Relaxed structures from a DFT study of Cr on Zr's site in free-standing monolayer 1T-ZrSe2

They can include metastable forms and reference structures, such as a clean host or a free molecule. Learned potentials proposed many of the starting structures, and made any amorphous part.

A slab (CrSe72Zr35, net moment 2 μB), relaxed in HSE06:
108
Lattice="22.7534 0 0 -11.3767 19.705 0 0 0 19" pbc="T T F"
Se 1.815 1.049 7.946
Se 5.674 1.08 7.914
Se 9.478 1.081 7.926
Se 13.278 1.08 7.929
Se 17.079 1.079 7.921
Se -0.001 4.384 7.928
Se 3.77 4.376 7.917
Se 7.581 4.379 7.904
Se 11.377 4.374 7.906
Se 15.173 4.376 7.906
Se 18.982 4.374 7.92
Se 5.673 7.67 7.93
Se 9.476 7.666 7.907
Se 13.277 7.665 7.905
Se 17.08 7.667 7.926
Se 7.572 10.959 7.93
Se 11.375 10.951 7.903
Se 15.18 10.958 7.923
Se -5.679 14.241 7.948
Se 9.472 14.254 7.918
Se 13.278 14.254 7.914
Se -7.581 17.514 7.923
Se -3.794 17.504 7.949
Se 7.579 17.514 7.931
Se 11.375 17.609 7.946
Se 20.936 1.049 7.95
Se -1.884 7.667 7.953
Se 1.884 7.668 7.955
Se -3.779 10.954 7.956
Se 0.001 10.951 7.975
Se 3.781 10.955 7.963
Se -1.892 14.23 7.971
Se 1.895 14.23 7.976
Se 5.679 14.242 7.958
Se 0.002 17.502 7.958
Se 3.797 17.504 7.957
Zr 11.376 13.168 9.45
Cr 0 0.002 9.481
Zr 3.71 0.001 9.479
Zr 7.554 0.002 9.489
Zr 11.377 0.003 9.498
Zr 15.2 0.002 9.498
Zr 19.043 0.002 9.486
Zr -1.855 3.214 9.484
Zr 1.854 3.215 9.482
Zr 5.663 3.27 9.451
Zr 9.472 3.281 9.465
Zr 13.28 3.28 9.467
Zr 17.089 3.272 9.456
Zr -3.776 6.543 9.494
Zr 0 6.542 9.526
Zr 3.776 6.543 9.495
Zr 7.575 6.566 9.467
Zr 11.377 6.57 9.461
Zr 15.178 6.567 9.466
Zr -1.897 9.846 9.531
Zr 1.896 9.845 9.535
Zr -5.689 9.854 9.494
Zr 5.689 9.854 9.502
Zr 9.48 9.864 9.468
Zr 13.273 9.865 9.464
Zr -3.802 13.143 9.527
Zr 0 13.14 9.543
Zr 3.803 13.142 9.536
Zr -7.6 13.165 9.488
Zr 7.601 13.165 9.496
Zr -5.714 16.438 9.522
Zr -1.905 16.429 9.528
Zr 1.903 16.429 9.534
Zr 5.713 16.438 9.533
Zr -9.523 16.495 9.48
Zr 9.52 16.496 9.486
Se 0.001 2.099 11.016
Se 3.792 2.191 11.04
Se 7.575 2.203 11.032
Se 11.376 2.206 11.039
Se 15.178 2.205 11.037
Se 18.963 2.193 11.045
Se 5.694 5.463 11.034
Se 9.482 5.477 11.026
Se 13.272 5.478 11.026
Se 17.06 5.465 11.035
Se 7.597 8.754 11.041
Se 11.378 8.76 11.026
Se 15.158 8.755 11.037
Se 9.497 12.047 11.035
Se 13.26 12.047 11.031
Se 11.379 15.33 11.041
Se -9.56 18.661 11.013
Se 9.562 18.662 11.017
Se 1.9 5.449 11.06
Se -1.9 5.451 11.06
Se -3.804 8.747 11.065
Se 3.803 8.745 11.069
Se -0.001 8.75 11.089
Se -5.707 12.043 11.061
Se -1.904 12.042 11.093
Se 1.901 12.042 11.097
Se 5.708 12.042 11.07
Se -7.61 15.34 11.054
Se -3.802 15.335 11.083
Se -0.002 15.337 11.094
Se 3.801 15.335 11.092
Se 7.613 15.34 11.062
Se -5.71 18.631 11.055
Se -1.904 18.631 11.063
Se 1.901 18.631 11.068
Se 5.71 18.632 11.064

A slab (CrSe72Zr35, charge -1, net moment 3 μB), relaxed in r2SCAN+rVV10:
108
Lattice="22.7573 0 0 -11.3786 19.7084 0 0 0 19" pbc="T T F"
Se 5.671 1.079 7.922
Se 9.479 1.085 7.933
Se 13.28 1.084 7.936
Se 17.085 1.078 7.926
Se 0 4.378 7.926
Se 3.771 4.37 7.921
Se 7.585 4.379 7.917
Se 11.379 4.376 7.924
Se 15.173 4.377 7.917
Se 18.986 4.369 7.921
Se -1.885 7.661 7.942
Se 1.887 7.662 7.944
Se 5.68 7.667 7.933
Se 9.48 7.667 7.924
Se 13.277 7.665 7.922
Se 17.077 7.665 7.928
Se -3.786 10.953 7.942
Se 3.789 10.954 7.948
Se 7.58 10.959 7.937
Se 11.378 10.952 7.92
Se 15.176 10.958 7.931
Se -5.688 14.243 7.945
Se 9.478 14.257 7.929
Se 13.277 14.257 7.925
Se -7.587 17.517 7.93
Se -3.8 17.51 7.946
Se 0.002 17.511 7.949
Se 7.586 17.517 7.936
Se 1.808 1.042 7.951
Se 20.946 1.043 7.953
Se 0.001 10.949 7.951
Se -1.896 14.234 7.952
Se 1.899 14.234 7.956
Se 5.687 14.245 7.953
Se 3.802 17.51 7.952
Se 11.378 17.618 7.956
Cr 0 -0.001 9.489
Zr 3.705 -0.001 9.489
Zr 7.554 0.001 9.495
Zr 11.378 -0.001 9.501
Zr 15.203 0 9.502
Zr 19.048 0.003 9.493
Zr -1.853 3.208 9.489
Zr 1.851 3.209 9.486
Zr 5.661 3.269 9.46
Zr 9.473 3.279 9.483
Zr 13.283 3.278 9.484
Zr 17.092 3.272 9.461
Zr -3.776 6.541 9.49
Zr 0 6.538 9.522
Zr 3.777 6.542 9.494
Zr 7.576 6.565 9.483
Zr 11.379 6.57 9.483
Zr 15.18 6.566 9.481
Zr -1.897 9.844 9.511
Zr 1.897 9.843 9.514
Zr -5.689 9.854 9.494
Zr 5.69 9.855 9.502
Zr 9.482 9.864 9.486
Zr 13.276 9.866 9.482
Zr -3.802 13.144 9.512
Zr 0.001 13.138 9.519
Zr 3.804 13.142 9.52
Zr -7.6 13.166 9.497
Zr 7.604 13.167 9.501
Zr 11.378 13.171 9.466
Zr -5.717 16.441 9.523
Zr -1.906 16.428 9.517
Zr 1.904 16.429 9.519
Zr 5.714 16.438 9.532
Zr 9.523 16.504 9.497
Zr 13.23 16.496 9.493
Se 0 2.089 11.024
Se 7.573 2.196 11.045
Se 15.184 2.199 11.048
Se 5.689 5.46 11.045
Se 9.481 5.473 11.047
Se 13.278 5.474 11.046
Se 17.069 5.462 11.044
Se 11.38 8.76 11.047
Se 15.168 8.755 11.05
Se 13.265 12.049 11.047
Se -9.57 18.665 11.026
Se 9.571 18.667 11.029
Se 3.789 2.188 11.05
Se 11.378 2.197 11.053
Se 18.968 2.189 11.053
Se -1.899 5.448 11.059
Se 1.897 5.446 11.06
Se -3.799 8.747 11.059
Se 3.797 8.746 11.063
Se -0.001 8.752 11.074
Se 7.592 8.754 11.054
Se -5.701 12.043 11.061
Se -1.901 12.04 11.074
Se 1.898 12.04 11.078
Se 5.701 12.043 11.068
Se 9.495 12.05 11.051
Se -7.609 15.34 11.064
Se -3.798 15.33 11.076
Se -0.001 15.331 11.078
Se 3.798 15.331 11.083
Se 7.612 15.341 11.07
Se 11.381 15.332 11.057
Se -5.713 18.628 11.062
Se -1.905 18.624 11.064
Se 1.902 18.623 11.068
Se 5.712 18.63 11.069

A slab (CrSe72Zr35, charge -1, net moment 3 μB), relaxed in HSE06:
108
Lattice="22.7534 0 0 -11.3767 19.705 0 0 0 19" pbc="T T F"
Se 5.672 1.078 7.93
Se 9.475 1.08 7.932
Se 13.276 1.081 7.928
Se 17.082 1.078 7.923
Se 0.002 4.383 7.945
Se 3.77 4.373 7.931
Se 7.58 4.377 7.911
Se 11.376 4.375 7.909
Se 15.173 4.377 7.907
Se 18.985 4.374 7.927
Se 5.673 7.667 7.934
Se 9.476 7.666 7.91
Se 13.277 7.665 7.909
Se 17.081 7.668 7.932
Se 7.574 10.957 7.93
Se 11.377 10.951 7.908
Se 15.181 10.959 7.932
Se 9.475 14.254 7.923
Se 13.281 14.255 7.927
Se -7.579 17.514 7.943
Se 7.583 17.513 7.937
Se 1.817 1.049 7.965
Se 20.937 1.051 7.962
Se -1.881 7.664 7.963
Se 1.883 7.664 7.964
Se 0.001 10.949 7.977
Se -3.78 10.954 7.962
Se 3.781 10.953 7.961
Se -5.68 14.243 7.962
Se -1.894 14.231 7.977
Se 1.893 14.229 7.974
Se 5.68 14.242 7.956
Se -3.797 17.504 7.963
Se -0.001 17.502 7.96
Se 3.797 17.503 7.955
Se 11.378 17.609 7.963
Cr 0.001 0 9.493
Zr 3.71 -0.001 9.5
Zr 7.555 0.001 9.5
Zr 11.377 0 9.498
Zr 15.2 0.001 9.493
Zr 19.042 0.002 9.491
Zr -1.854 3.21 9.498
Zr 1.853 3.212 9.5
Zr 5.662 3.27 9.462
Zr 9.472 3.279 9.469
Zr 13.28 3.278 9.467
Zr 17.089 3.273 9.455
Zr -3.776 6.541 9.499
Zr 0 6.539 9.543
Zr 3.777 6.542 9.502
Zr 7.575 6.564 9.47
Zr 11.377 6.569 9.464
Zr 15.178 6.566 9.467
Zr -1.897 9.843 9.534
Zr 1.897 9.842 9.534
Zr -5.688 9.852 9.5
Zr 5.689 9.853 9.5
Zr 9.48 9.862 9.468
Zr 13.274 9.864 9.467
Zr -3.801 13.141 9.534
Zr 0.001 13.137 9.541
Zr 3.802 13.14 9.53
Zr -7.598 13.163 9.5
Zr 7.602 13.164 9.492
Zr 11.376 13.167 9.455
Zr -5.714 16.436 9.539
Zr -1.905 16.427 9.534
Zr 1.903 16.427 9.529
Zr 5.711 16.435 9.532
Zr -9.523 16.491 9.497
Zr 9.519 16.497 9.495
Se 0 2.097 11.03
Se 7.579 2.201 11.04
Se 11.378 2.202 11.038
Se 15.177 2.2 11.034
Se 18.958 2.189 11.049
Se 5.696 5.462 11.04
Se 9.482 5.474 11.028
Se 13.273 5.474 11.026
Se 17.058 5.461 11.036
Se 7.596 8.752 11.04
Se 11.377 8.758 11.027
Se 15.158 8.751 11.039
Se 9.493 12.044 11.035
Se 13.259 12.042 11.036
Se 11.377 15.324 11.05
Se -9.563 18.657 11.027
Se 9.559 18.656 11.025
Se 3.795 2.19 11.055
Se -1.903 5.45 11.07
Se 1.903 5.449 11.072
Se -3.804 8.746 11.068
Se 3.804 8.746 11.069
Se 0 8.752 11.093
Se -5.705 12.039 11.068
Se -1.901 12.039 11.093
Se 1.903 12.04 11.093
Se 5.706 12.04 11.064
Se -7.608 15.334 11.069
Se -3.797 15.33 11.092
Se 0.002 15.333 11.092
Se 3.799 15.331 11.086
Se 7.608 15.334 11.063
Se -5.707 18.628 11.07
Se -1.9 18.627 11.068
Se 1.902 18.626 11.063
Se 5.706 18.628 11.062

A slab (CrSe72Zr35, charge -2), relaxed in r2SCAN+rVV10:
108
Lattice="22.7573 0 0 -11.3786 19.7084 0 0 0 19" pbc="T T F"
Se 1.798 1.035 7.948
Se 20.959 1.035 7.948
Se 5.659 1.078 7.927
Se 9.474 1.08 7.932
Se 13.283 1.08 7.932
Se 17.098 1.077 7.927
Se 0 4.357 7.943
Se 3.762 4.361 7.929
Se 7.575 4.373 7.911
Se 11.379 4.374 7.913
Se 15.183 4.373 7.911
Se 18.995 4.361 7.929
Se 5.67 7.663 7.933
Se 9.477 7.667 7.912
Se 13.28 7.666 7.913
Se 17.086 7.664 7.933
Se 7.576 10.964 7.931
Se 11.379 10.961 7.909
Se 15.181 10.964 7.932
Se 9.481 14.269 7.924
Se 13.276 14.27 7.925
Se -7.602 17.529 7.938
Se 7.602 17.529 7.937
Se 11.379 17.634 7.94
Se -1.879 7.656 7.956
Se 1.879 7.656 7.956
Se 0 10.945 7.968
Se -3.782 10.954 7.955
Se 3.782 10.954 7.955
Se -1.899 14.234 7.966
Se 1.898 14.234 7.966
Se -5.687 14.251 7.953
Se 5.686 14.251 7.953
Se -3.807 17.507 7.953
Se 0 17.507 7.954
Se 3.807 17.508 7.953
Cr 0 0.001 9.502
Zr 7.53 0 9.499
Zr 11.379 0 9.5
Zr 15.227 0 9.499
Zr 19.096 0.002 9.503
Zr -1.825 3.161 9.505
Zr 1.826 3.16 9.505
Zr 5.645 3.259 9.461
Zr 9.466 3.274 9.47
Zr 13.289 3.273 9.471
Zr 17.109 3.263 9.46
Zr -3.761 6.516 9.501
Zr 0.001 6.519 9.546
Zr 3.763 6.517 9.503
Zr 7.566 6.563 9.469
Zr 11.379 6.57 9.47
Zr 15.19 6.565 9.469
Zr -1.9 9.834 9.531
Zr 1.9 9.834 9.532
Zr -5.689 9.853 9.5
Zr 5.689 9.854 9.5
Zr 9.478 9.873 9.468
Zr 13.278 9.875 9.468
Zr -3.811 13.144 9.53
Zr 0 13.138 9.528
Zr 3.812 13.145 9.53
Zr -7.615 13.19 9.499
Zr 7.616 13.19 9.498
Zr 11.377 13.189 9.455
Zr -5.733 16.447 9.54
Zr -1.912 16.435 9.528
Zr 1.91 16.435 9.528
Zr 5.731 16.447 9.54
Zr 9.55 16.548 9.497
Zr 13.202 16.544 9.499
Zr -7.719 19.705 9.502
Se 7.573 2.2 11.046
Se 11.379 2.201 11.045
Se 15.185 2.2 11.046
Se 5.693 5.457 11.048
Se 9.48 5.474 11.032
Se 13.277 5.474 11.032
Se 17.065 5.456 11.047
Se 7.597 8.754 11.044
Se 11.378 8.763 11.031
Se 15.161 8.753 11.045
Se 9.499 12.052 11.044
Se 13.257 12.051 11.044
Se 0 2.075 11.065
Se 3.778 2.179 11.065
Se 18.98 2.179 11.065
Se -1.897 5.44 11.077
Se 1.897 5.44 11.077
Se -3.802 8.744 11.068
Se 0 8.747 11.091
Se 3.803 8.744 11.069
Se -5.708 12.044 11.067
Se -1.901 12.041 11.087
Se 1.901 12.041 11.087
Se 5.707 12.044 11.066
Se -7.616 15.346 11.073
Se -3.803 15.335 11.088
Se 0 15.333 11.085
Se 3.803 15.335 11.088
Se 7.616 15.347 11.072
Se 11.378 15.35 11.059
Se -5.718 18.63 11.074
Se -1.905 18.628 11.066
Se 1.904 18.628 11.067
Se 5.717 18.63 11.074
Se -9.582 18.673 11.056
Se 9.581 18.672 11.056

A slab (CrSe72Zr35, charge -2, net moment 4 μB), relaxed in r2SCAN+rVV10:
108
Lattice="22.7573 0 0 -11.3786 19.7084 0 0 0 19" pbc="T T F"
Se 5.669 1.078 7.924
Se 9.475 1.081 7.922
Se 13.278 1.081 7.925
Se 17.085 1.079 7.921
Se -0.002 4.381 7.94
Se 3.767 4.369 7.923
Se 7.577 4.374 7.907
Se 11.378 4.371 7.906
Se 15.176 4.376 7.911
Se 18.989 4.371 7.929
Se 1.881 7.663 7.95
Se 5.673 7.666 7.917
Se 9.476 7.667 7.901
Se 13.28 7.666 7.902
Se 17.083 7.668 7.932
Se 3.779 10.954 7.948
Se 7.574 10.96 7.921
Se 11.379 10.955 7.906
Se 15.183 10.961 7.931
Se 5.681 14.246 7.947
Se 9.476 14.258 7.917
Se 13.281 14.261 7.924
Se -7.584 17.518 7.939
Se 7.583 17.518 7.934
Se 1.812 1.046 7.963
Se 20.946 1.045 7.962
Se -1.886 7.665 7.953
Se -0.002 10.95 7.965
Se -3.784 10.955 7.958
Se -5.684 14.245 7.953
Se -1.898 14.234 7.965
Se 1.891 14.233 7.955
Se -3.801 17.507 7.956
Se -0.003 17.506 7.953
Se 3.798 17.508 7.95
Se 11.378 17.62 7.96
Cr 0 0.001 9.497
Zr 3.715 0.001 9.499
Zr 7.561 0.003 9.499
Zr 11.379 0.001 9.5
Zr 15.196 -0.001 9.5
Zr 19.041 0.001 9.496
Zr -1.852 3.211 9.499
Zr 1.86 3.214 9.497
Zr 5.669 3.271 9.463
Zr 9.475 3.28 9.472
Zr 13.28 3.278 9.474
Zr 17.09 3.27 9.465
Zr -3.777 6.543 9.503
Zr 0.003 6.542 9.535
Zr 3.782 6.546 9.494
Zr 7.577 6.566 9.468
Zr 11.376 6.568 9.463
Zr 15.176 6.565 9.473
Zr -1.896 9.848 9.529
Zr 1.9 9.847 9.523
Zr -5.689 9.855 9.503
Zr 5.689 9.855 9.494
Zr 9.478 9.862 9.468
Zr 13.274 9.863 9.471
Zr -3.798 13.146 9.531
Zr 0.003 13.142 9.534
Zr 3.802 13.144 9.522
Zr -7.6 13.167 9.501
Zr 7.597 13.164 9.494
Zr 11.375 13.168 9.46
Zr -5.714 16.441 9.537
Zr -1.903 16.432 9.527
Zr 1.903 16.43 9.525
Zr 5.709 16.438 9.531
Zr 9.517 16.496 9.493
Zr 13.23 16.498 9.495
Se 0.002 2.089 11.032
Se 7.58 2.204 11.046
Se 11.381 2.205 11.046
Se 15.18 2.202 11.045
Se 5.697 5.466 11.044
Se 9.485 5.478 11.04
Se 13.274 5.477 11.036
Se 7.598 8.757 11.041
Se 11.378 8.761 11.032
Se 15.161 8.755 11.046
Se 9.495 12.047 11.041
Se 13.261 12.046 11.047
Se -9.569 18.666 11.031
Se 9.568 18.664 11.029
Se 3.795 2.194 11.059
Se 18.965 2.191 11.058
Se -1.899 5.448 11.074
Se 1.904 5.451 11.073
Se 17.063 5.464 11.051
Se -3.802 8.749 11.073
Se 3.806 8.75 11.067
Se 0.004 8.754 11.089
Se -5.705 12.044 11.073
Se -1.899 12.043 11.099
Se 1.905 12.042 11.091
Se 5.706 12.043 11.071
Se -7.613 15.341 11.071
Se -3.797 15.335 11.092
Se 0.003 15.338 11.092
Se 3.803 15.334 11.086
Se 7.613 15.34 11.068
Se 11.379 15.33 11.053
Se -5.708 18.633 11.078
Se -1.899 18.63 11.075
Se 1.904 18.628 11.077
Se 5.712 18.63 11.072

A slab (CrSe72Zr35, charge -2, net moment 2 μB), relaxed in HSE06:
108
Lattice="22.7534 0 0 -11.3767 19.705 0 0 0 19" pbc="T T F"
Se 5.671 1.081 7.93
Se 9.474 1.081 7.934
Se 13.277 1.082 7.934
Se 17.081 1.081 7.932
Se 0 4.382 7.938
Se 3.771 4.371 7.93
Se 7.582 4.378 7.908
Se 11.376 4.376 7.917
Se 15.172 4.377 7.91
Se 18.982 4.372 7.932
Se 5.673 7.666 7.934
Se 9.477 7.665 7.915
Se 13.276 7.665 7.918
Se 17.079 7.666 7.935
Se -3.784 10.952 7.946
Se 3.784 10.952 7.943
Se 7.575 10.959 7.934
Se 11.377 10.95 7.909
Se 15.178 10.96 7.936
Se 9.477 14.254 7.931
Se 13.276 14.254 7.931
Se -7.582 17.515 7.938
Se 0 17.506 7.944
Se 7.583 17.514 7.938
Se 1.815 1.047 7.968
Se 20.937 1.049 7.968
Se -1.886 7.662 7.955
Se 1.886 7.662 7.953
Se -0.001 10.949 7.963
Se -5.685 14.241 7.955
Se -1.895 14.23 7.962
Se 1.893 14.23 7.962
Se 5.684 14.241 7.952
Se -3.799 17.507 7.954
Se 3.798 17.508 7.953
Se 11.376 17.609 7.968
Cr 0 0 9.499
Zr 3.713 0 9.5
Zr 7.557 0.002 9.498
Zr 11.377 0 9.5
Zr 15.197 0 9.501
Zr 19.037 0.001 9.498
Zr -1.856 3.214 9.499
Zr 1.856 3.216 9.498
Zr 5.668 3.274 9.466
Zr 9.473 3.281 9.477
Zr 13.277 3.279 9.478
Zr 17.083 3.276 9.468
Zr -3.776 6.544 9.501
Zr 0.002 6.546 9.533
Zr 3.779 6.545 9.499
Zr 7.576 6.567 9.477
Zr 11.376 6.569 9.476
Zr 15.175 6.568 9.478
Zr -1.896 9.845 9.524
Zr 1.899 9.845 9.523
Zr -5.688 9.852 9.501
Zr 5.689 9.853 9.501
Zr 9.478 9.859 9.477
Zr 13.272 9.863 9.479
Zr -3.798 13.14 9.523
Zr 0.002 13.136 9.524
Zr 3.801 13.137 9.522
Zr -7.598 13.161 9.501
Zr 7.6 13.16 9.498
Zr 11.374 13.16 9.467
Zr -5.709 16.433 9.531
Zr -1.903 16.425 9.522
Zr 1.902 16.425 9.522
Zr 5.705 16.429 9.531
Zr 9.516 16.493 9.501
Zr 13.23 16.488 9.498
Se 0.001 2.096 11.029
Se 7.579 2.197 11.045
Se 15.176 2.198 11.046
Se 5.693 5.464 11.047
Se 9.483 5.474 11.037
Se 13.271 5.475 11.039
Se 17.062 5.463 11.046
Se 11.377 8.756 11.038
Se 9.491 12.044 11.047
Se 13.263 12.043 11.046
Se -9.561 18.657 11.03
Se 9.561 18.658 11.029
Se 3.795 2.191 11.06
Se 11.377 2.199 11.055
Se 18.96 2.19 11.06
Se -1.899 5.451 11.069
Se 1.901 5.45 11.067
Se -3.8 8.746 11.066
Se 3.802 8.745 11.066
Se 0.001 8.754 11.092
Se 7.593 8.753 11.057
Se 15.162 8.752 11.056
Se -5.702 12.04 11.067
Se -1.898 12.04 11.084
Se 1.9 12.04 11.085
Se 5.704 12.04 11.065
Se -7.605 15.335 11.068
Se -3.794 15.328 11.09
Se 0.001 15.33 11.083
Se 3.796 15.328 11.091
Se 7.606 15.334 11.067
Se 11.377 15.324 11.061
Se -5.705 18.625 11.067
Se -1.901 18.624 11.066
Se 1.902 18.624 11.065
Se 5.706 18.625 11.068

A slab (CrSe72Zr35, net moment 2 μB), relaxed in rev-vdW-DF2:
108
Lattice="22.6628 0 0 -11.3314 19.6266 0 0 0 19" pbc="T T F"
Se 1.791 1.033 7.941
Se 20.871 1.035 7.941
Se 5.641 1.071 7.911
Se 9.436 1.075 7.913
Se 13.227 1.075 7.913
Se 17.022 1.071 7.911
Se 3.748 4.349 7.91
Se 18.915 4.35 7.911
Se 0 4.356 7.92
Se 7.546 4.357 7.893
Se 11.331 4.356 7.893
Se 15.116 4.357 7.893
Se -1.874 7.629 7.936
Se 1.875 7.629 7.936
Se 5.649 7.635 7.913
Se 9.438 7.635 7.893
Se 13.225 7.635 7.893
Se 17.013 7.635 7.912
Se -3.767 10.91 7.935
Se 0 10.904 7.946
Se 3.767 10.909 7.935
Se 7.545 10.917 7.913
Se 11.332 10.913 7.893
Se 15.118 10.917 7.913
Se -5.662 14.188 7.936
Se -1.888 14.175 7.946
Se 1.889 14.175 7.946
Se 5.661 14.189 7.936
Se 9.439 14.205 7.91
Se 13.224 14.206 7.911
Se -7.559 17.449 7.921
Se -3.787 17.435 7.936
Se 0 17.434 7.935
Se 3.787 17.436 7.936
Se 7.559 17.449 7.92
Se 11.332 17.558 7.942
Cr 0 0 9.5
Zr 3.685 -0.002 9.502
Zr 7.52 0.001 9.5
Zr 11.331 0 9.5
Zr 15.143 0.001 9.501
Zr 18.977 0.002 9.5
Zr -1.842 3.192 9.501
Zr 1.842 3.19 9.499
Zr 5.636 3.254 9.464
Zr 9.433 3.265 9.473
Zr 13.228 3.264 9.473
Zr 17.024 3.257 9.463
Zr -3.76 6.512 9.499
Zr 0.001 6.509 9.536
Zr 3.76 6.512 9.5
Zr 7.543 6.538 9.473
Zr 11.331 6.542 9.468
Zr 15.118 6.538 9.473
Zr -5.665 9.813 9.5
Zr -1.89 9.802 9.527
Zr 1.89 9.802 9.527
Zr 5.666 9.813 9.5
Zr 9.441 9.824 9.473
Zr 13.221 9.825 9.473
Zr -7.57 13.114 9.501
Zr -3.787 13.089 9.527
Zr 0.001 13.084 9.531
Zr 3.788 13.089 9.527
Zr 7.573 13.114 9.499
Zr 11.331 13.117 9.464
Zr -9.489 16.433 9.502
Zr -5.693 16.372 9.536
Zr -1.897 16.362 9.527
Zr 1.898 16.362 9.527
Zr 5.694 16.372 9.535
Zr 9.488 16.437 9.5
Se 0 2.069 11.059
Se 3.772 2.179 11.08
Se 7.544 2.191 11.064
Se 11.331 2.193 11.065
Se 15.118 2.192 11.064
Se 18.89 2.178 11.08
Se -1.893 5.421 11.09
Se 1.893 5.42 11.089
Se 5.67 5.438 11.064
Se 16.993 5.438 11.064
Se 9.443 5.452 11.054
Se 13.22 5.452 11.054
Se -3.787 8.71 11.087
Se 0 8.714 11.107
Se 3.787 8.71 11.087
Se 7.565 8.717 11.065
Se 11.331 8.723 11.054
Se 15.099 8.717 11.065
Se -5.682 11.992 11.088
Se -1.893 11.991 11.106
Se 1.893 11.991 11.107
Se 5.682 11.992 11.087
Se 9.457 11.997 11.064
Se 13.206 11.997 11.064
Se -7.583 15.277 11.091
Se -3.785 15.27 11.107
Se 0 15.27 11.107
Se 3.785 15.27 11.107
Se 7.584 15.278 11.089
Se 11.331 15.27 11.08
Se -9.541 18.592 11.059
Se -5.69 18.555 11.09
Se -1.895 18.551 11.087
Se 1.895 18.551 11.088
Se 5.691 18.555 11.09
Se 9.54 18.593 11.058

A slab (CrSe72Zr35, charge -1, net moment 3 μB), relaxed in rev-vdW-DF2:
108
Lattice="22.6628 0 0 -11.3314 19.6266 0 0 0 19" pbc="T T F"
Se 1.792 1.034 7.944
Se 20.871 1.035 7.944
Se 5.64 1.069 7.91
Se 9.436 1.072 7.911
Se 13.227 1.072 7.91
Se 17.023 1.069 7.91
Se 0 4.36 7.925
Se 3.746 4.351 7.91
Se 7.546 4.356 7.887
Se 11.332 4.355 7.885
Se 15.118 4.356 7.887
Se 18.917 4.351 7.911
Se -1.872 7.631 7.944
Se 1.872 7.632 7.944
Se 5.646 7.636 7.912
Se 9.437 7.636 7.885
Se 13.226 7.636 7.885
Se 17.017 7.637 7.912
Se -3.763 10.911 7.943
Se 3.764 10.911 7.942
Se 7.541 10.919 7.911
Se 11.332 10.913 7.886
Se 15.122 10.919 7.912
Se -5.658 14.189 7.943
Se 5.659 14.19 7.942
Se 9.437 14.207 7.909
Se 13.227 14.208 7.91
Se -7.555 17.448 7.926
Se -3.786 17.432 7.943
Se 0 17.431 7.941
Se 3.786 17.432 7.942
Se 7.557 17.448 7.924
Se 11.332 17.559 7.942
Se 0 10.905 7.958
Se -1.888 14.174 7.957
Se 1.887 14.174 7.957
Cr 0 0.001 9.502
Zr 3.684 0 9.503
Zr 7.52 0 9.5
Zr 11.331 0 9.499
Zr 15.144 0 9.499
Zr 18.978 0.001 9.502
Zr -1.842 3.191 9.501
Zr 1.842 3.192 9.5
Zr 5.637 3.254 9.458
Zr 9.434 3.265 9.465
Zr 13.228 3.264 9.465
Zr 17.024 3.256 9.458
Zr -3.759 6.512 9.501
Zr 0 6.51 9.544
Zr 3.761 6.512 9.502
Zr 7.544 6.538 9.464
Zr 11.332 6.543 9.458
Zr 15.118 6.539 9.465
Zr -5.666 9.813 9.501
Zr -1.89 9.803 9.536
Zr 1.89 9.802 9.536
Zr 5.666 9.814 9.5
Zr 9.441 9.824 9.464
Zr 13.221 9.826 9.465
Zr -7.57 13.115 9.501
Zr -3.787 13.089 9.536
Zr 0.001 13.085 9.542
Zr 3.788 13.089 9.535
Zr 7.573 13.115 9.5
Zr 11.332 13.118 9.457
Zr -9.49 16.436 9.501
Zr -5.695 16.373 9.544
Zr -1.898 16.362 9.535
Zr 1.897 16.363 9.535
Zr 5.694 16.371 9.542
Zr 9.489 16.438 9.499
Se 9.444 5.452 11.043
Se 13.219 5.453 11.043
Se 11.331 8.722 11.043
Se 0 2.07 11.059
Se 3.776 2.181 11.077
Se 7.546 2.194 11.058
Se 11.332 2.196 11.058
Se 15.117 2.194 11.058
Se 18.888 2.18 11.078
Se -1.895 5.42 11.092
Se 1.895 5.419 11.092
Se 5.674 5.438 11.058
Se 16.99 5.437 11.058
Se -3.79 8.708 11.09
Se 0.001 8.713 11.115
Se 3.79 8.709 11.09
Se 7.568 8.715 11.058
Se 15.096 8.715 11.058
Se -5.685 11.991 11.09
Se -1.894 11.991 11.115
Se 1.895 11.991 11.115
Se 5.685 11.991 11.089
Se 9.459 11.995 11.057
Se 13.204 11.994 11.058
Se -7.585 15.276 11.092
Se -3.785 15.27 11.114
Se 0.001 15.272 11.115
Se 3.786 15.27 11.113
Se 7.586 15.276 11.09
Se 11.331 15.267 11.076
Se -9.541 18.592 11.059
Se -5.689 18.558 11.092
Se -1.895 18.555 11.088
Se 1.895 18.555 11.088
Se 5.689 18.558 11.091
Se 9.54 18.592 11.059
